Relaxed surfaces of ScTaB4 (Immm)

Miller indices refer to the conventional cell with roughly a = 3.1 Å, b = 5.4 Å, c = 6.7 Å. A slab's termination, or an adsorbate's site, needn't be the most stable one. Unless it was free, the lattice is the bulk crystal's, which may come from another functional.

A (011) slab (16 B, 4 Sc and 4 Ta atoms), relaxed in r2SCAN with the first 10 atoms held:
24
Lattice="3.0919 0 0 1.546 4.3212 0 0 0 30.3207" pbc="T T F"
Sc 3.092 2.007 12.003
B 1.546 3.881 12.352
B 1.546 2.783 13.744
Ta 1.546 0.349 14.104
B 3.092 2.236 14.465
B 3.092 1.137 15.856
Sc 1.546 3.011 16.206
B 1.546 0.563 16.555
B 3.092 3.786 17.947
Ta 3.092 1.352 18.307
B 1.546 3.562 7.617
Sc 1.546 1.013 7.667
B 3.092 2.955 8.151
B 3.092 1.789 9.508
Ta 1.546 3.669 9.926
B 1.546 1.235 10.225
B 1.546 0.137 11.657
B 1.546 3.241 18.655
B 1.546 2.146 20.072
Sc 3.092 4.011 20.383
B 3.092 1.568 20.763
B 3.092 0.433 22.339
Ta 1.546 2.334 22.406
B 3.092 4.098 22.797

A (112) slab (20 B, 5 Sc and 5 Ta atoms), relaxed in r2SCAN:
30
Lattice="4.5895 0 0 -2.0821 5.8221 0 0 0 24.0134" pbc="T T F"
B 0.767 0.311 7.544
B -0.333 3.144 7.58
Sc 2.057 4.024 7.66
Ta 3.14 1.141 7.928
B -0.258 4.838 8.043
B 0.812 1.935 8.058
B 1.861 2.324 9.547
B 0.833 5.207 9.514
Sc 0.621 0.22 9.918
Ta -0.431 3.132 9.954
B 2.909 1.043 10.246
B 1.868 3.96 10.219
B 3.962 1.41 11.663
B 2.902 4.322 11.663
Sc 1.659 2.236 12.007
Ta 0.618 5.147 12.007
B 0.416 0.15 12.35
B -0.644 3.062 12.35
B 1.449 0.512 13.794
B 0.409 3.429 13.768
Ta 3.749 1.34 14.06
Sc 2.696 4.252 14.096
B 1.456 2.148 14.466
B 0.402 5.087 14.5
B 2.506 2.537 15.956
B 1.494 5.456 15.97
Ta 0.177 3.33 16.085
Sc 1.261 0.448 16.354
B 3.651 1.328 16.433
B 2.551 4.161 16.47

A (102) slab (36 B, 9 Sc and 9 Ta atoms), relaxed in r2SCAN:
54
Lattice="5.3546 0 0 0 9.1794 0 0 0 24.0519" pbc="T T F"
Sc 2.677 7.686 7.357
B 1.834 0.784 7.57
B 3.521 0.784 7.57
Ta 2.677 3.102 7.644
B 1.855 5.32 7.583
B 3.5 5.32 7.583
B 0.889 1.881 8.511
B 4.466 1.881 8.511
Sc 0 4.163 8.503
B 0.891 6.459 8.5
B 4.463 6.459 8.5
Ta 0 8.792 8.617
B 1.796 7.487 9.698
B 3.559 7.487 9.698
Sc 2.677 0.616 9.785
B 1.78 2.911 9.762
B 3.574 2.911 9.762
Ta 2.677 5.195 9.826
Ta 0 1.663 10.889
B 0.883 3.974 10.87
B 4.471 3.974 10.87
Sc 0 6.253 10.852
B 0.889 8.533 10.858
B 4.465 8.533 10.858
B 1.786 0.398 12.013
B 3.569 0.398 12.013
Sc 2.677 2.701 12.026
B 1.786 5.003 12.039
B 3.569 5.003 12.039
Ta 2.677 7.29 12.026
B 0.883 1.427 13.182
B 4.471 1.427 13.182
Ta 0 3.738 13.163
B 0.889 6.048 13.194
B 4.465 6.048 13.194
Sc 0 8.328 13.2
Ta 2.677 0.206 14.226
B 1.78 2.491 14.29
B 3.574 2.491 14.29
Sc 2.677 4.785 14.267
B 1.796 7.093 14.354
B 3.559 7.093 14.354
Ta 0 5.789 15.435
Sc 0 1.239 15.549
B 0.889 3.52 15.541
B 4.466 3.52 15.541
B 0.891 8.122 15.552
B 4.463 8.122 15.552
Ta 2.677 2.299 16.408
B 1.855 0.081 16.469
B 3.5 0.081 16.469
B 1.834 4.617 16.482
B 3.521 4.617 16.482
Sc 2.677 6.894 16.695

A (001) slab (40 B, 10 Sc and 10 Ta atoms), relaxed in r2SCAN with the first 32 atoms held:
60
Lattice="3.0919 0 0 0 10.7092 0 0 0 31.8596" pbc="T T F"
B 1.546 0.886 12.547
B 0 1.791 12.529
B 0 3.564 12.529
B 1.546 4.468 12.547
B 1.546 6.241 12.547
B 0 7.146 12.529
B 0 8.918 12.529
B 1.546 9.823 12.547
Sc 0 0 14.234
Ta 1.546 2.677 14.234
Sc 0 5.355 14.234
Ta 1.546 8.032 14.234
B 1.546 0.886 15.921
B 0 1.791 15.939
B 0 3.564 15.939
B 1.546 4.468 15.921
B 1.546 6.241 15.921
B 0 7.146 15.939
B 0 8.918 15.939
B 1.546 9.823 15.921
Ta 0 0 17.626
Sc 1.546 2.677 17.626
Ta 0 5.355 17.626
Sc 1.546 8.032 17.626
B 1.546 0.886 19.33
B 0 1.791 19.313
B 0 3.564 19.313
B 1.546 4.468 19.33
B 1.546 6.241 19.33
B 0 7.146 19.313
B 0 8.918 19.313
B 1.546 9.823 19.33
Sc 0 0.047 7.485
Ta 1.546 2.648 7.678
B 1.546 0.864 9.14
B 0 3.623 9.124
B 1.546 4.504 9.113
B 0 8.903 9.131
B 1.546 9.775 9.096
B 0 1.789 9.182
B 1.546 6.234 9.178
B 0 7.11 9.191
Ta 0 0 10.847
Sc 1.546 8.025 10.815
Sc 1.546 2.686 10.854
Ta 0 5.355 10.852
Sc 0 0.007 21.005
Ta 1.546 2.676 21.006
Sc 0 5.348 21.045
Ta 1.546 8.032 21.014
B 1.546 0.946 22.736
B 0 1.826 22.745
B 0 3.555 22.681
B 1.546 4.432 22.67
B 1.546 6.224 22.729
B 0 8.895 22.72
B 1.546 9.821 22.677
B 0 7.095 22.764
Ta 0 10.678 24.181
Sc 1.546 8.079 24.373
